Relaxed structures: I4/mcm Ni2B(110) on Fm-3m KI(100)

5 cells of Ni2B(110) on 3 of KI(100), with [1-10] along [001]; the film is strained by +0.7% and +0.3% in the plane and −0.2% along its normal. The learned potential PET-MAD placed the film on the substrate, for up to three pairs of terminations. DFT then relaxed up to 6 Å on each side of the interface, with the rest of the substrate held and the rest of the film rigid, and the same atoms of each slab alone.

The interface (40 B, 18 I, 18 K and 80 Ni atoms), relaxed in r2SCAN+rVV10:
156
Lattice="4.9589 4.9589 0 -9.9177 4.9589 0 0 0 46.08" pbc="T T F"
I 0.001 0.001 6.718
I -4.957 4.96 6.718
I 0.001 4.96 6.718
K -2.477 2.482 6.753
K 2.482 2.482 6.753
K -2.477 7.441 6.753
I -2.483 2.48 10.241
I 2.476 2.48 10.241
K -9.906 4.968 10.224
K -4.947 4.968 10.224
K 0.012 4.968 10.224
I -2.483 7.439 10.241
I 0 0 13.738
K -2.479 2.479 13.738
K 2.479 2.479 13.738
I -4.959 4.959 13.738
I 0 4.959 13.738
K -2.479 7.438 13.738
K 0 0 17.244
I -2.479 2.479 17.244
I 2.479 2.479 17.244
K -4.959 4.959 17.244
K 0 4.959 17.244
I -2.479 7.438 17.244
I 0.05 0.059 20.704
I -5.035 4.865 20.749
I 0.077 4.992 20.705
K -2.556 7.345 20.743
K -2.427 2.545 20.777
K -7.356 7.471 20.777
K -9.719 5.098 24.122
K 0.186 5.113 24.123
I -2.817 7.056 24.212
K -5.336 4.53 24.256
I -2.324 2.705 24.396
I -7.163 7.542 24.397
Ni -1.221 2.659 26.843
Ni 2.718 3.678 26.842
Ni -2.501 7.358 26.794
Ni -3.497 3.373 26.851
Ni -8.163 4.678 26.94
Ni -4.167 5.69 26.926
Ni -6.485 6.362 26.851
Ni -0.221 6.654 26.944
Ni -0.542 0.38 26.997
Ni 0.438 4.358 26.997
Ni -5.823 4.036 27.804
Ni 1.09 2.028 27.868
Ni -1.864 5.014 27.855
Ni 2.087 5.99 27.868
Ni -4.844 7.994 27.854
B -0.92 1.584 28.531
B -2.365 3.022 28.504
B 1.643 3.979 28.531
B -3.831 4.498 28.488
B -9.284 4.995 28.547
B 0.097 5.531 28.549
B -5.361 6.028 28.487
B -1.419 7.039 28.496
B -6.836 7.493 28.505
B -2.821 8.442 28.496
Ni -4.346 2.556 29.095
Ni -0.407 3.51 29.107
Ni 3.569 4.493 29.105
Ni -7.302 5.512 29.094
Ni -3.35 6.509 29.092
Ni 0.259 1.196 30.237
Ni -2.045 1.874 30.249
Ni 1.933 2.855 30.249
Ni -2.7 4.183 30.237
Ni -4.995 4.863 30.216
Ni 1.255 5.159 30.238
Ni -1.041 5.858 30.237
Ni -5.676 7.158 30.237
Ni -1.7 8.159 30.24
Ni -4.001 8.817 30.238
Ni -4.351 2.533 31.421
Ni -0.386 3.523 31.426
Ni 3.582 4.514 31.425
Ni -7.326 5.508 31.421
Ni -3.359 6.501 31.419
B -0.88 1.54 31.973
B -2.368 3.028 31.971
B 1.599 4.019 31.971
B -3.855 4.516 31.973
B -9.31 5.011 31.971
B 0.112 5.507 31.973
B -5.343 6.003 31.971
B -1.376 6.995 31.971
B -6.83 7.491 31.973
B -2.863 8.483 31.973
Ni 1.103 2.037 32.537
Ni -5.839 4.021 32.537
Ni -1.872 5.012 32.537
Ni 2.095 6.004 32.537
Ni -4.848 7.987 32.537
Ni -0.537 0.392 33.709
Ni -1.222 2.689 33.709
Ni -3.513 3.367 33.709
Ni 2.745 3.681 33.709
Ni 0.454 4.359 33.709
Ni -8.164 4.673 33.709
Ni -4.197 5.664 33.709
Ni -6.488 6.342 33.709
Ni -0.23 6.656 33.709
Ni -2.521 7.334 33.709
Ni 1.103 2.037 34.882
Ni -5.839 4.021 34.882
Ni -1.872 5.013 34.882
Ni 2.095 6.004 34.882
Ni -4.847 7.988 34.882
B -0.88 1.54 35.437
B -2.367 3.028 35.439
B 1.6 4.019 35.439
B -3.856 4.516 35.437
B -9.309 5.011 35.439
B 0.111 5.507 35.437
B -5.342 6.003 35.439
B -1.375 6.995 35.439
B -6.831 7.491 35.437
B -2.864 8.483 35.437
Ni -4.349 2.536 36.015
Ni -0.382 3.527 36.015
Ni 3.585 4.519 36.015
Ni -7.325 5.511 36.015
Ni -3.358 6.503 36.015
Ni 0.267 1.204 37.153
Ni -2.027 1.884 37.156
Ni 1.94 2.876 37.156
Ni -2.709 4.18 37.153
Ni -5.002 4.86 37.156
Ni 1.258 5.171 37.153
Ni -1.035 5.851 37.156
Ni -5.684 7.155 37.153
Ni -1.717 8.147 37.153
Ni -4.011 8.827 37.156
Ni -4.353 2.536 38.405
Ni -0.386 3.528 38.405
Ni 3.582 4.52 38.405
Ni -7.328 5.511 38.405
Ni -3.361 6.503 38.405
B -0.879 1.545 38.886
B -2.367 3.029 38.884
B 1.6 4.021 38.884
B -3.854 4.52 38.886
B -9.309 5.013 38.884
B 0.113 5.512 38.886
B -5.342 6.004 38.884
B -1.375 6.996 38.884
B -6.83 7.495 38.886
B -2.863 8.487 38.886
Ni 1.103 2.038 39.371
Ni -5.84 4.022 39.371
Ni -1.873 5.014 39.371
Ni 2.094 6.006 39.371
Ni -4.848 7.989 39.371

The strained slab of I4/mcm Ni2B(110) alone (40 B and 80 Ni atoms), relaxed in r2SCAN+rVV10:
120
Lattice="4.9589 4.9589 0 -9.9177 4.9589 0 0 0 25.6" pbc="T T F"
Ni -0.534 0.396 6.569
Ni -1.229 2.676 6.569
Ni -3.51 3.371 6.569
Ni 2.738 3.668 6.569
Ni 0.458 4.363 6.569
Ni -8.171 4.66 6.569
Ni -4.205 5.651 6.569
Ni -6.485 6.346 6.569
Ni -0.237 6.643 6.569
Ni -2.518 7.338 6.568
Ni 1.102 2.032 7.494
Ni -5.84 4.015 7.494
Ni -1.873 5.007 7.494
Ni 2.094 5.999 7.494
Ni -4.849 7.982 7.494
B -0.881 1.536 8.17
B -2.369 3.024 8.17
B 1.598 4.015 8.169
B -3.856 4.511 8.17
B -9.312 5.007 8.169
B 0.111 5.503 8.169
B -5.345 5.999 8.17
B -1.378 6.991 8.169
B -6.832 7.486 8.17
B -2.864 8.478 8.169
Ni -4.352 2.528 8.759
Ni -0.385 3.519 8.758
Ni 3.582 4.511 8.758
Ni -7.328 5.503 8.759
Ni -3.361 6.495 8.759
Ni 0.27 1.2 9.889
Ni -2.033 1.871 9.889
Ni 1.934 2.863 9.889
Ni -2.705 4.175 9.89
Ni -5.008 4.847 9.889
Ni 1.262 5.167 9.889
Ni -1.041 5.838 9.889
Ni -5.68 7.151 9.89
Ni -1.713 8.142 9.89
Ni -4.016 8.814 9.889
Ni -4.353 2.527 11.082
Ni -0.386 3.519 11.082
Ni 3.581 4.511 11.082
Ni -7.328 5.503 11.082
Ni -3.361 6.495 11.082
B -0.881 1.535 11.628
B -2.369 3.023 11.625
B 1.598 4.014 11.625
B -3.856 4.51 11.628
B -9.311 5.006 11.625
B 0.111 5.502 11.628
B -5.344 5.998 11.625
B -1.377 6.99 11.625
B -6.832 7.486 11.628
B -2.865 8.477 11.628
Ni 1.102 2.032 12.191
Ni -5.84 4.015 12.191
Ni -1.873 5.007 12.191
Ni 2.094 5.999 12.191
Ni -4.849 7.982 12.191
Ni -0.539 0.387 13.364
Ni -1.223 2.684 13.363
Ni -3.514 3.362 13.364
Ni 2.744 3.676 13.363
Ni 0.453 4.354 13.364
Ni -8.165 4.667 13.363
Ni -4.198 5.659 13.363
Ni -6.489 6.337 13.364
Ni -0.231 6.651 13.363
Ni -2.522 7.329 13.364
Ni 1.102 2.032 14.536
Ni -5.84 4.016 14.536
Ni -1.873 5.007 14.536
Ni 2.094 5.999 14.536
Ni -4.849 7.983 14.536
B -0.881 1.535 15.092
B -2.368 3.022 15.093
B 1.599 4.014 15.093
B -3.857 4.51 15.092
B -9.31 5.006 15.093
B 0.11 5.502 15.092
B -5.343 5.998 15.093
B -1.376 6.989 15.093
B -6.832 7.486 15.092
B -2.865 8.477 15.092
Ni -4.351 2.53 15.669
Ni -0.383 3.522 15.669
Ni 3.584 4.514 15.669
Ni -7.326 5.506 15.669
Ni -3.359 6.497 15.669
Ni 0.265 1.199 16.808
Ni -2.028 1.879 16.81
Ni 1.939 2.871 16.81
Ni -2.71 4.174 16.808
Ni -5.004 4.854 16.81
Ni 1.257 5.166 16.808
Ni -1.037 5.846 16.81
Ni -5.685 7.15 16.808
Ni -1.718 8.142 16.808
Ni -4.012 8.822 16.81
Ni -4.354 2.531 18.059
Ni -0.387 3.523 18.059
Ni 3.58 4.514 18.059
Ni -7.329 5.506 18.059
Ni -3.362 6.498 18.059
B -0.88 1.54 18.541
B -2.368 3.024 18.538
B 1.599 4.016 18.538
B -3.856 4.515 18.541
B -9.311 5.007 18.538
B 0.111 5.507 18.541
B -5.343 5.999 18.538
B -1.376 6.991 18.538
B -6.831 7.49 18.541
B -2.864 8.482 18.541
Ni 1.101 2.033 19.025
Ni -5.841 4.017 19.025
Ni -1.874 5.009 19.025
Ni 2.093 6 19.025
Ni -4.849 7.984 19.025

The interface (40 B, 18 I, 18 K and 80 Ni atoms), relaxed in r2SCAN+rVV10:
156
Lattice="4.9589 4.9589 0 -9.9177 4.9589 0 0 0 46.08" pbc="T T F"
I 0.001 0.001 6.722
I -4.957 4.96 6.722
I 0.001 4.96 6.722
K -2.477 2.482 6.756
K 2.482 2.482 6.756
K -2.477 7.441 6.756
I -2.483 2.48 10.244
I 2.476 2.48 10.244
K -9.906 4.968 10.228
K -4.947 4.968 10.228
K 0.012 4.968 10.228
I -2.483 7.439 10.244
I 0 0 13.742
K -2.479 2.479 13.742
K 2.479 2.479 13.742
I -4.959 4.959 13.742
I 0 4.959 13.742
K -2.479 7.438 13.742
K 0 0 17.248
I -2.479 2.479 17.248
I 2.479 2.479 17.248
K -4.959 4.959 17.248
K 0 4.959 17.248
I -2.479 7.438 17.248
I -4.973 4.929 20.73
I 0.004 4.916 20.742
I 4.931 4.947 20.745
K -2.493 7.41 20.686
K -2.51 2.472 20.757
K -7.431 7.391 20.757
I -2.531 7.362 24.113
K -0.094 4.927 24.21
K -4.964 9.796 24.214
I -2.65 2.531 24.276
K -5.001 4.893 24.268
I -7.364 7.245 24.277
Ni -2.763 7.138 26.689
Ni -3.444 3.325 26.775
Ni -6.575 6.458 26.774
Ni -0.466 0.568 27.021
Ni 0.584 4.477 27.021
B -2.658 5.242 27.324
B -4.657 7.242 27.325
B -5.414 3.187 27.407
B -1.34 3.956 27.436
B -6.713 4.485 27.407
B -8.526 6.162 27.437
B 1.219 6.335 27.438
B -5.945 8.56 27.438
B 0.027 2.551 27.463
B 2.566 4.97 27.462
Ni -4.745 5.156 27.653
Ni -0.863 6.132 27.8
Ni -3.77 9.038 27.798
Ni -1.914 2.038 28.019
Ni 2.054 3.028 28.019
Ni -3.286 6.614 29
Ni -4.261 2.672 29.054
Ni -6.587 3.315 29.057
Ni -2.583 4.311 29.104
Ni -7.229 5.639 29.05
Ni -5.59 7.317 29.106
Ni 0.394 1.379 29.216
Ni -0.278 3.672 29.214
Ni 3.689 4.663 29.213
Ni 1.396 5.336 29.216
Ni -4.918 4.982 30.162
Ni -0.952 5.989 30.226
Ni -3.911 8.949 30.226
Ni -1.934 2.023 30.341
Ni 2.04 3.007 30.341
B -5.41 3.015 30.811
B -6.886 4.491 30.81
B -2.952 5.514 30.798
B -4.387 6.948 30.798
B 0.052 2.523 30.899
B -1.461 4.029 30.865
B 2.539 4.994 30.899
B -8.337 5.95 30.853
B 1.009 6.523 30.853
B -5.872 8.44 30.864
Ni -0.42 0.514 31.442
Ni -3.447 3.537 31.405
Ni 0.532 4.523 31.442
Ni -6.365 6.452 31.404
Ni -2.43 7.472 31.392
Ni 1.196 2.174 32.583
Ni -1.095 2.852 32.583
Ni 2.872 3.844 32.583
Ni -5.747 4.157 32.583
Ni -8.038 4.835 32.583
Ni -1.78 5.149 32.583
Ni -4.071 5.827 32.583
Ni 2.187 6.141 32.583
Ni -0.104 6.819 32.583
Ni -4.755 8.124 32.583
Ni -0.446 0.53 33.756
Ni -3.422 3.506 33.756
Ni 0.545 4.497 33.756
Ni -6.397 6.481 33.756
Ni -2.43 7.473 33.756
B 0.05 2.513 34.322
B -5.405 3.008 34.319
B -1.438 4 34.319
B -6.892 4.496 34.322
B 2.529 4.992 34.319
B -2.925 5.488 34.322
B -8.38 5.984 34.319
B 1.042 6.48 34.322
B -4.413 6.976 34.319
B -5.901 8.463 34.322
Ni -1.934 2.018 34.885
Ni 2.033 3.009 34.885
Ni -4.909 4.993 34.885
Ni -0.942 5.985 34.885
Ni -3.918 8.96 34.885
Ni 0.388 1.363 36.057
Ni -4.255 2.671 36.057
Ni -6.554 3.346 36.057
Ni -0.288 3.663 36.057
Ni -2.587 4.338 36.057
Ni 3.679 4.655 36.057
Ni 1.38 5.33 36.057
Ni -7.23 5.646 36.057
Ni -3.263 6.638 36.057
Ni -5.562 7.313 36.057
Ni -1.934 2.018 37.189
Ni 2.033 3.009 37.189
Ni -4.91 4.993 37.189
Ni -0.942 5.985 37.189
Ni -3.918 8.96 37.189
B 0.048 2.513 37.788
B -5.407 3.01 37.788
B -1.44 4.002 37.788
B -6.894 4.497 37.788
B 2.527 4.994 37.788
B -2.927 5.489 37.788
B -8.382 5.986 37.788
B 1.04 6.48 37.788
B -4.415 6.977 37.788
B -5.902 8.464 37.788
Ni -0.446 0.531 38.447
Ni -3.421 3.507 38.447
Ni 0.546 4.498 38.447
Ni -6.396 6.482 38.447
Ni -2.429 7.474 38.447
Ni 1.197 2.177 39.38
Ni -1.1 2.856 39.38
Ni 2.867 3.847 39.38
Ni -5.745 4.161 39.38
Ni -8.042 4.839 39.38
Ni -1.778 5.153 39.38
Ni -4.075 5.831 39.38
Ni 2.189 6.144 39.38
Ni -0.108 6.823 39.38
Ni -4.753 8.128 39.38

The strained slab of I4/mcm Ni2B(110) alone (40 B and 80 Ni atoms), relaxed in r2SCAN+rVV10:
120
Lattice="4.9589 4.9589 0 -9.9177 4.9589 0 0 0 25.6" pbc="T T F"
Ni -0.41 0.565 6.557
Ni -3.397 3.529 6.553
Ni 0.574 4.528 6.555
Ni -6.359 6.511 6.556
Ni -2.399 7.495 6.555
B -0.065 2.571 7.065
B -5.36 2.91 7.065
B -1.4 3.909 7.065
B -6.987 4.536 7.066
B 2.576 4.891 7.065
B -3.015 5.524 7.066
B -8.321 5.869 7.064
B 0.939 6.528 7.066
B -4.355 6.863 7.064
B -6.01 8.516 7.065
Ni -2.001 1.951 7.531
Ni 1.962 2.937 7.522
Ni -4.971 4.926 7.534
Ni -1.004 5.921 7.538
Ni -3.985 8.887 7.525
Ni 0.392 1.365 8.744
Ni 1.381 5.329 8.749
Ni -5.56 7.315 8.746
Ni -4.255 2.669 8.802
Ni -6.555 3.345 8.752
Ni -0.288 3.664 8.801
Ni -2.589 4.335 8.754
Ni 3.682 4.656 8.8
Ni -7.226 5.645 8.8
Ni -3.261 6.635 8.801
Ni -1.935 2.011 9.914
Ni 2.032 3.004 9.91
Ni -4.911 4.987 9.916
Ni -0.944 5.978 9.918
Ni -3.919 8.955 9.912
B 0.053 2.491 10.495
B -5.423 3.007 10.499
B -1.456 3.998 10.499
B -6.891 4.475 10.498
B 2.512 4.991 10.497
B -2.924 5.466 10.499
B -8.398 5.984 10.496
B 1.044 6.458 10.498
B -4.432 6.976 10.497
B -5.898 8.442 10.495
Ni -0.452 0.519 11.068
Ni -3.429 3.493 11.069
Ni 0.54 4.484 11.069
Ni -6.404 6.47 11.068
Ni -2.438 7.462 11.069
Ni 1.191 2.165 12.232
Ni -1.1 2.843 12.232
Ni 2.867 3.835 12.232
Ni -5.752 4.149 12.232
Ni -8.043 4.827 12.232
Ni -1.785 5.141 12.232
Ni -4.075 5.819 12.232
Ni 2.183 6.132 12.232
Ni -0.108 6.81 12.232
Ni -4.76 8.116 12.232
Ni -0.451 0.522 13.404
Ni -3.426 3.497 13.404
Ni 0.541 4.489 13.404
Ni -6.402 6.472 13.404
Ni -2.435 7.464 13.404
B 0.045 2.504 13.97
B -5.41 3 13.968
B -1.443 3.992 13.968
B -6.897 4.488 13.97
B 2.524 4.984 13.968
B -2.93 5.479 13.97
B -8.385 5.975 13.968
B 1.037 6.471 13.97
B -4.418 6.967 13.968
B -5.905 8.455 13.97
Ni -1.939 2.009 14.534
Ni 2.028 3.001 14.534
Ni -4.914 4.984 14.534
Ni -0.947 5.976 14.534
Ni -3.923 8.951 14.534
Ni 0.384 1.354 15.706
Ni -4.26 2.663 15.706
Ni -6.559 3.337 15.706
Ni -0.293 3.654 15.706
Ni -2.592 4.329 15.706
Ni 3.674 4.646 15.706
Ni 1.375 5.321 15.706
Ni -7.235 5.638 15.706
Ni -3.268 6.63 15.706
Ni -5.567 7.304 15.706
Ni -1.939 2.009 16.837
Ni 2.028 3.001 16.837
Ni -4.914 4.984 16.837
Ni -0.947 5.976 16.837
Ni -3.923 8.951 16.837
B 0.044 2.505 17.437
B -5.412 3.002 17.437
B -1.445 3.993 17.437
B -6.899 4.488 17.437
B 2.522 4.985 17.437
B -2.932 5.48 17.437
B -8.387 5.977 17.437
B 1.035 6.472 17.437
B -4.42 6.969 17.437
B -5.907 8.455 17.437
Ni -0.451 0.523 18.096
Ni -3.426 3.498 18.096
Ni 0.541 4.49 18.096
Ni -6.401 6.473 18.096
Ni -2.434 7.465 18.096
Ni 1.192 2.169 19.029
Ni -1.105 2.847 19.029
Ni 2.862 3.839 19.029
Ni -5.75 4.152 19.029
Ni -8.047 4.831 19.029
Ni -1.783 5.144 19.029
Ni -4.08 5.822 19.029
Ni 2.184 6.136 19.029
Ni -0.113 6.814 19.029
Ni -4.758 8.119 19.029
